Relaxed structures from a DFT study of Te on As's site at the Ga core of the 90° Shockley partial in GaAs (F-43m)

They can include metastable forms and reference structures, such as a clean host or a free molecule. Learned potentials proposed many of the starting structures, and made any amorphous part.

The defect in the dipole's cell (As287Ga288Te, charge +1), relaxed in r2SCAN:
576
Lattice="19.6274 -19.6999 0.0151 21.968 19.6999 -0.0305 0 0 16.0337" pbc="T T T"
As 20.428 -16.824 0.012
Ga 22.718 -15.994 0.011
As 15.68 -13.532 0.011
As 22.621 -13.538 0.008
Ga 18.001 -12.709 0.012
As 10.98 -10.257 0.021
As 17.969 -10.249 0.008
Ga 20.289 -9.434 0.006
As 20.324 -6.975 0.005
As 27.2 -6.99 -0.002
Ga 22.641 -6.153 0.001
Ga 29.503 -6.202 0.017
Ga 8.591 -6.126 0.016
Ga 15.704 -6.143 0.001
As 8.496 -3.666 0.014
As 22.765 -3.692 -0.002
As 29.56 -3.745 0.011
Ga 3.802 -2.865 0.014
Ga 18.196 -2.867 -0.001
Ga 1.1 0.418 0.025
As 35.444 2.826 0.004
As 21.152 2.875 -0.008
Ga 23.482 3.711 -0.009
Ga 37.756 3.711 -0.011
Ga 16.671 3.771 -0.01
As 30.603 6.103 0.03
As 16.721 6.2 0
As 23.587 6.165 -0.004
Ga 19.015 7 -0.006
Ga 25.916 6.976 0.001
Ga 32.939 6.954 0
As 19.027 9.444 0.001
As 25.948 9.437 -0.002
Ga 14.43 10.209 0.023
Ga 21.323 10.268 -0.007
Ga 28.272 10.257 0.011
As 21.279 12.722 -0.01
As 28.243 12.722 -0.006
Ga 16.686 13.465 -0.01
Ga 23.581 13.544 -0.012
As 23.468 15.999 -0.021
Ga 18.845 16.799 -0.019
As 3.444 -0.414 0.082
Ga 7.895 0.416 0.058
Ga 30.589 3.618 0.085
As 14.402 12.646 0.067
Ga 31.87 -3.017 0.215
Ga 13.975 0.646 0.215
As 32.428 -0.628 0.724
Ga 11.676 0.725 1.048
As 34.72 -0.617 1.742
As 12.233 -3.599 1.847
Ga 12.177 -6.086 1.938
As 28.792 -0.477 1.947
Ga 24.335 0.428 1.93
As 10.977 2.956 1.871
Ga 13.223 3.841 1.944
Ga 8.7 7.013 1.941
As 16.98 -16.816 2.013
Ga 19.284 -15.984 2.017
As 19.169 -13.532 2.013
As 26.043 -13.503 1.988
Ga 14.472 -12.747 2.017
Ga 21.474 -12.714 2.01
As 14.467 -10.265 2.01
As 21.438 -10.259 2.007
As 28.305 -10.257 1.987
Ga 30.614 -9.508 1.999
Ga 9.815 -9.403 2.03
Ga 16.801 -9.436 2.014
Ga 23.74 -9.433 2.006
As 30.604 -7.082 2.006
As 16.841 -6.966 2.018
As 23.768 -6.981 2.004
As 9.822 -6.911 2.016
Ga 19.179 -6.153 2.011
Ga 26.073 -6.175 1.999
As 5.014 -3.673 2.028
As 19.309 -3.692 2.014
As 26.166 -3.718 1.996
Ga 35.103 -3.037 2.008
Ga 21.648 -2.857 1.999
Ga 28.469 -2.934 2.011
Ga 7.33 -2.799 2.049
Ga 14.685 -2.822 1.986
As 15.231 -0.4 2.031
As 21.981 -0.409 1.981
Ga 17.53 0.424 2.017
Ga 39.267 0.432 1.973
As 4.234 2.872 2
As 17.73 2.88 1.998
As 24.642 2.874 1.985
Ga 34.155 3.572 2.009
Ga 20.035 3.706 1.999
Ga 27.014 3.669 1.996
Ga 6.484 3.76 1.957
As 27.09 6.137 1.999
As 34.101 6.072 1.995
As 20.134 6.16 2
As 13.276 6.253 1.995
Ga 29.437 6.939 2.041
Ga 15.583 6.994 2.005
Ga 22.442 6.99 2
As 15.583 9.427 2.023
As 22.473 9.447 2
As 29.46 9.425 2.015
Ga 17.874 10.245 2.006
Ga 24.787 10.27 2.001
As 17.831 12.691 2.006
As 24.757 12.731 1.996
Ga 20.115 13.525 1.996
Ga 27.073 13.564 2
As 20.001 15.978 1.984
Ga 22.28 16.817 1.982
As 21.953 19.273 1.987
Ga 32.888 -6.304 2.114
Ga 4.64 0.425 2.07
As 31.709 2.77 2.138
As 32.852 -3.873 2.239
As 7.033 -0.343 2.204
Ga 31.035 0.396 2.454
Te 11.747 -0.376 3.614
Ga 11.11 -2.984 3.935
As 38.071 -0.43 3.915
Ga 27.649 0.405 3.901
Ga 35.689 0.414 3.879
Ga 9.852 3.798 3.924
As 9.848 6.229 3.934
As 20.437 -16.823 4.019
Ga 22.728 -15.993 4.023
As 15.676 -13.544 4.016
As 22.616 -13.544 4.015
Ga 17.998 -12.718 4.015
Ga 24.906 -12.721 4.007
As 10.98 -10.268 4.028
As 17.971 -10.259 4.013
As 24.864 -10.275 4.007
Ga 27.158 -9.478 3.996
Ga 13.304 -9.398 4.007
Ga 20.29 -9.441 4.01
As 20.327 -6.984 4.009
As 27.157 -7.046 4.003
As 13.322 -6.908 3.986
Ga 29.465 -6.336 4.009
Ga 22.641 -6.154 4.005
Ga 8.652 -6.051 4.032
Ga 15.68 -6.118 4.019
As 29.459 -3.921 3.999
As 36.233 -3.769 4.031
As 22.761 -3.699 4
As 15.786 -3.647 4.028
As 8.637 -3.543 4.039
Ga 3.776 -2.878 4.021
Ga 25.076 -2.876 3.996
Ga 18.172 -2.847 4.014
As 3.438 -0.423 4.021
As 25.351 -0.423 3.971
Ga 1.119 0.422 3.997
Ga 20.884 0.425 4.017
As 28.152 2.827 4.024
As 14.307 2.934 3.952
As 21.163 2.875 4
As 35.415 2.857 3.996
As 7.567 3.002 3.989
Ga 16.616 3.714 3.999
Ga 23.494 3.704 3.994
Ga 37.753 3.699 3.979
As 16.693 6.159 4.01
As 23.598 6.164 3.999
Ga 32.941 6.939 4.009
Ga 12.137 7.019 3.999
Ga 18.994 6.973 4.004
Ga 25.928 6.984 4.001
As 12.128 9.444 4.007
As 19.015 9.421 4.006
As 25.965 9.452 4.001
Ga 14.438 10.195 4.036
Ga 21.312 10.254 4.005
Ga 28.295 10.285 4.011
As 21.27 12.708 4
As 28.288 12.767 4.001
Ga 16.686 13.481 4.018
Ga 23.57 13.532 3.997
As 23.45 15.986 3.988
Ga 18.847 16.818 3.981
As 18.531 -0.403 4.068
Ga 14.247 0.491 4.051
Ga 30.571 3.609 4.133
As 30.597 6.095 4.073
As 14.42 12.623 4.078
Ga 31.667 -3.046 4.242
Ga 8.016 0.615 4.304
As 31.154 -0.641 4.771
Ga 10.183 0.658 5.48
As 28.852 -0.625 5.761
As 34.775 -0.481 5.927
Ga 39.244 0.42 5.929
As 10.946 2.951 5.916
As 16.957 -16.825 6.017
Ga 19.269 -15.995 6.021
As 19.159 -13.54 6.022
As 26.042 -13.503 6.025
Ga 14.509 -12.706 6.02
Ga 21.466 -12.723 6.02
As 21.43 -10.267 6.017
As 28.308 -10.262 5.998
As 14.485 -10.238 6.008
Ga 30.608 -9.484 6.028
Ga 9.815 -9.408 6.034
Ga 16.816 -9.426 6.015
Ga 23.731 -9.444 6.009
As 30.601 -7.055 6.037
As 16.854 -6.965 6.009
As 23.754 -6.995 6.011
As 9.822 -6.917 6.036
Ga 19.189 -6.153 6.011
Ga 26.058 -6.205 6.009
Ga 12.173 -6.086 6.021
As 26.127 -3.759 6.009
As 4.983 -3.708 6.02
As 19.319 -3.697 6.007
As 12.229 -3.595 6.033
Ga 28.425 -3.029 5.984
Ga 21.656 -2.863 6.007
Ga 35.076 -2.945 6.018
Ga 7.282 -2.822 6.042
Ga 14.649 -2.785 6.045
As 21.993 -0.417 6.013
Ga 24.312 0.439 5.995
As 4.23 2.877 6.016
As 17.707 2.872 6.01
As 24.625 2.883 6.007
Ga 13.246 3.727 5.987
Ga 20.026 3.693 6.003
Ga 26.98 3.697 6.001
Ga 34.235 3.688 6.038
Ga 6.492 3.758 6.025
As 13.258 6.171 5.99
As 20.128 6.151 6.008
As 27.078 6.157 6.014
As 34.155 6.151 6.012
Ga 8.707 7 5.959
Ga 15.559 6.965 6.018
Ga 22.439 6.977 6.004
Ga 29.421 6.967 6.05
As 15.574 9.404 6.037
As 22.469 9.435 6.006
As 29.454 9.443 6.024
Ga 17.869 10.223 6.011
Ga 24.783 10.254 6.006
As 17.837 12.668 6.01
As 24.745 12.712 6.001
Ga 20.114 13.529 6.002
Ga 27.058 13.537 6.003
As 20.001 15.987 5.99
Ga 22.282 16.826 5.991
As 21.969 19.285 5.966
Ga 32.896 -6.292 6.091
As 6.728 -0.411 6.116
Ga 4.448 0.414 6.064
Ga 17.357 0.426 6.076
As 32.865 -3.859 6.172
As 14.957 -0.331 6.211
As 31.909 2.822 6.152
Ga 32.549 0.441 6.46
As 10.17 -0.407 7.713
Ga 10.801 -2.801 7.932
As 25.511 -0.422 7.935
Ga 27.903 0.417 7.896
Ga 35.927 0.39 7.883
Ga 9.867 3.787 7.939
As 20.426 -16.824 8.028
Ga 22.716 -15.994 8.029
As 15.679 -13.532 8.028
As 22.621 -13.538 8.024
Ga 18 -12.709 8.029
Ga 24.902 -12.678 8.016
As 10.98 -10.258 8.042
As 17.968 -10.249 8.025
As 24.876 -10.235 8.014
Ga 13.315 -9.427 8.019
Ga 20.288 -9.434 8.022
Ga 27.181 -9.439 8.002
As 13.357 -6.955 8
As 20.323 -6.975 8.021
As 27.2 -6.992 8.013
Ga 22.641 -6.153 8.017
Ga 29.503 -6.202 8.033
Ga 8.587 -6.131 8.04
Ga 15.704 -6.142 8.016
As 36.224 -3.795 8.005
As 8.491 -3.672 8.046
As 15.829 -3.682 8.009
As 22.765 -3.692 8.015
As 29.56 -3.745 8.027
Ga 3.797 -2.867 8.038
Ga 18.194 -2.868 8.014
Ga 25.085 -2.863 8.007
As 18.55 -0.425 8.019
As 38.222 -0.437 7.966
Ga 1.091 0.417 8.041
Ga 20.869 0.425 7.999
As 35.444 2.826 8.021
As 7.628 2.882 8.004
As 21.15 2.873 8.011
As 28.189 2.856 7.982
As 14.372 3.005 8.013
Ga 23.48 3.71 8.009
Ga 37.755 3.711 8.006
Ga 16.655 3.758 8.016
As 30.603 6.103 8.049
As 9.838 6.215 7.963
As 16.715 6.191 8.021
As 23.585 6.163 8.014
Ga 12.138 6.986 7.994
Ga 19.009 6.995 8.013
Ga 25.914 6.975 8.019
Ga 32.939 6.953 8.018
As 12.132 9.414 8.002
As 19.024 9.439 8.019
As 25.946 9.435 8.016
Ga 14.429 10.207 8.042
Ga 21.32 10.265 8.011
Ga 28.271 10.254 8.029
As 21.277 12.719 8.008
As 28.24 12.719 8.015
Ga 16.686 13.464 8.007
Ga 23.578 13.542 8.007
As 23.464 15.997 7.998
Ga 18.845 16.799 7.997
As 3.431 -0.418 8.102
Ga 7.874 0.401 8.102
Ga 30.589 3.618 8.102
As 14.402 12.645 8.084
Ga 31.87 -3.018 8.232
Ga 13.884 0.63 8.29
As 32.428 -0.628 8.741
Ga 11.647 0.618 9.34
As 34.721 -0.617 9.759
As 12.241 -3.574 9.876
Ga 24.336 0.428 9.946
As 10.974 2.939 9.915
As 16.979 -16.816 10.029
Ga 19.283 -15.983 10.034
As 19.168 -13.531 10.03
As 26.042 -13.503 10.004
Ga 14.472 -12.748 10.035
Ga 21.474 -12.713 10.026
As 14.468 -10.266 10.029
As 21.438 -10.259 10.023
As 28.303 -10.255 10.004
Ga 30.613 -9.507 10.016
Ga 9.816 -9.394 10.049
Ga 16.801 -9.434 10.031
Ga 23.739 -9.432 10.022
As 30.604 -7.08 10.023
As 16.84 -6.964 10.035
As 23.767 -6.981 10.02
As 9.826 -6.901 10.038
Ga 19.178 -6.153 10.027
Ga 26.072 -6.175 10.014
Ga 12.175 -6.058 9.964
As 5.014 -3.673 10.048
As 19.307 -3.692 10.03
As 26.166 -3.718 10.012
Ga 35.103 -3.036 10.025
Ga 21.646 -2.857 10.015
Ga 28.469 -2.933 10.028
Ga 14.685 -2.806 9.994
As 28.792 -0.476 9.964
As 21.983 -0.41 9.997
Ga 17.509 0.417 10.043
Ga 39.265 0.432 9.99
As 4.232 2.874 10.018
As 17.726 2.872 10.018
As 24.643 2.874 10.002
Ga 34.155 3.572 10.026
Ga 20.029 3.703 10.018
Ga 27.015 3.67 10.013
Ga 6.484 3.758 9.979
Ga 13.215 3.83 9.986
As 27.091 6.139 10.017
As 34.102 6.072 10.013
As 13.273 6.245 10.017
As 20.132 6.156 10.018
Ga 8.698 7.016 9.963
Ga 15.578 6.989 10.025
Ga 22.44 6.989 10.018
As 15.582 9.423 10.041
As 22.472 9.446 10.017
As 29.463 9.43 10.033
Ga 17.871 10.242 10.024
Ga 24.786 10.27 10.019
As 17.829 12.688 10.023
As 24.757 12.731 10.014
Ga 20.113 13.524 10.013
Ga 27.073 13.566 10.022
As 19.999 15.976 10.002
Ga 22.277 16.816 10
As 21.949 19.273 10.006
Ga 32.888 -6.303 10.131
Ga 7.331 -2.796 10.091
As 15.217 -0.397 10.067
Ga 4.623 0.426 10.089
Ga 29.438 6.942 10.058
As 7 -0.344 10.234
As 31.71 2.771 10.155
As 32.852 -3.873 10.256
Ga 31.035 0.396 10.471
As 11.769 -0.364 11.653
Ga 11.185 -2.751 11.933
As 38.071 -0.43 11.933
Ga 27.649 0.405 11.918
Ga 35.689 0.415 11.897
Ga 9.855 3.808 11.941
As 20.435 -16.822 12.036
Ga 22.725 -15.992 12.039
As 15.677 -13.544 12.033
As 22.615 -13.542 12.031
Ga 17.999 -12.717 12.032
Ga 24.905 -12.719 12.023
As 10.982 -10.264 12.045
As 17.971 -10.258 12.03
As 24.862 -10.274 12.023
Ga 27.156 -9.474 12.011
Ga 13.304 -9.392 12.023
Ga 20.29 -9.441 12.027
As 20.327 -6.983 12.026
As 27.156 -7.042 12.019
As 13.324 -6.901 12.001
Ga 29.465 -6.334 12.026
Ga 22.64 -6.154 12.022
Ga 15.681 -6.111 12.036
Ga 8.669 -6.003 12.047
As 29.459 -3.919 12.016
As 36.233 -3.768 12.048
As 22.76 -3.698 12.017
As 15.781 -3.643 12.043
Ga 3.774 -2.877 12.039
Ga 25.075 -2.876 12.013
Ga 18.166 -2.848 12.031
As 3.43 -0.423 12.043
As 25.352 -0.423 11.987
Ga 1.115 0.423 12.017
Ga 20.887 0.424 12.033
As 28.152 2.828 12.04
As 14.293 2.876 11.968
As 21.165 2.874 12.015
As 35.415 2.857 12.013
As 7.57 3.006 12.006
Ga 16.59 3.691 12.014
Ga 23.496 3.706 12.01
Ga 37.753 3.698 11.996
As 16.686 6.143 12.025
As 9.845 6.237 11.956
As 23.6 6.167 12.015
Ga 32.941 6.942 12.026
Ga 12.135 7.023 12.016
Ga 18.986 6.965 12.02
Ga 25.93 6.989 12.018
As 12.128 9.448 12.024
As 19.012 9.416 12.022
As 25.971 9.458 12.018
Ga 21.309 10.252 12.021
Ga 28.301 10.3 12.028
As 21.269 12.706 12.017
As 28.304 12.785 12.018
Ga 16.686 13.482 12.035
Ga 23.569 13.532 12.015
As 23.448 15.986 12.006
Ga 18.846 16.818 11.998
As 8.695 -3.492 12.052
As 18.539 -0.406 12.08
Ga 14.065 0.407 12.053
Ga 30.572 3.611 12.15
As 30.598 6.097 12.09
Ga 14.438 10.196 12.052
As 14.42 12.624 12.094
Ga 31.667 -3.045 12.259
Ga 8.05 0.616 12.299
As 31.154 -0.64 12.788
Ga 10.293 0.603 13.308
As 28.852 -0.624 13.778
As 34.775 -0.481 13.945
Ga 39.244 0.42 13.948
As 10.942 2.92 13.918
As 16.957 -16.824 14.035
Ga 19.269 -15.995 14.039
As 19.159 -13.54 14.04
As 26.041 -13.5 14.041
Ga 14.509 -12.705 14.036
Ga 21.467 -12.722 14.037
As 21.43 -10.267 14.035
As 28.306 -10.253 14.015
As 14.486 -10.238 14.022
Ga 30.607 -9.48 14.043
Ga 9.817 -9.397 14.048
Ga 16.816 -9.424 14.032
Ga 23.731 -9.443 14.026
As 16.854 -6.963 14.026
As 23.754 -6.994 14.028
As 9.827 -6.904 14.046
Ga 19.188 -6.152 14.029
Ga 26.058 -6.204 14.026
Ga 12.173 -6.058 14.024
As 26.126 -3.757 14.026
As 4.994 -3.699 14.033
As 19.317 -3.696 14.023
As 12.232 -3.567 14.023
Ga 28.425 -3.028 14.001
Ga 21.655 -2.863 14.024
Ga 35.076 -2.944 14.035
Ga 7.296 -2.808 14.03
As 21.996 -0.417 14.029
Ga 24.314 0.439 14.012
As 4.229 2.879 14.031
As 17.711 2.871 14.02
As 24.626 2.884 14.023
Ga 13.232 3.723 13.973
Ga 20.028 3.694 14.016
Ga 26.981 3.699 14.017
Ga 6.49 3.762 14.033
As 13.258 6.169 14.002
As 20.13 6.151 14.023
As 27.08 6.16 14.03
As 34.155 6.151 14.029
Ga 8.703 7.011 13.973
Ga 15.558 6.964 14.029
Ga 22.441 6.979 14.019
As 22.471 9.436 14.022
As 29.457 9.449 14.04
Ga 17.869 10.223 14.026
Ga 24.785 10.258 14.021
As 17.837 12.668 14.026
As 24.749 12.717 14.017
Ga 20.114 13.53 14.019
Ga 27.063 13.546 14.014
As 20.001 15.987 14.007
Ga 22.282 16.826 14.008
As 21.969 19.286 13.987
As 30.601 -7.052 14.053
Ga 32.897 -6.29 14.108
Ga 14.645 -2.786 14.069
As 6.743 -0.396 14.114
Ga 4.461 0.418 14.075
Ga 17.357 0.427 14.075
Ga 34.235 3.689 14.055
Ga 29.423 6.971 14.066
As 15.575 9.404 14.053
As 32.865 -3.857 14.189
As 14.969 -0.336 14.185
As 31.909 2.823 14.169
Ga 32.549 0.441 14.477
As 10.164 -0.41 15.603
Ga 10.807 -2.792 15.924
Ga 27.903 0.417 15.913
Ga 35.927 0.39 15.9
Ga 9.866 3.796 15.922
Ga 24.902 -12.677 16.032
As 24.876 -10.235 16.032
Ga 13.315 -9.427 16.031
Ga 27.18 -9.437 16.02
As 13.357 -6.954 16.002
As 36.225 -3.794 16.022
As 15.829 -3.683 16.029
Ga 25.085 -2.863 16.025
As 18.552 -0.423 16.024
As 25.511 -0.422 15.953
As 38.222 -0.437 15.984
Ga 20.871 0.426 16.013
As 7.629 2.891 16.015
As 28.189 2.856 15.998
As 14.386 3.03 16.008
As 9.839 6.222 15.97
Ga 12.14 6.989 16.002
As 12.133 9.417 16.017
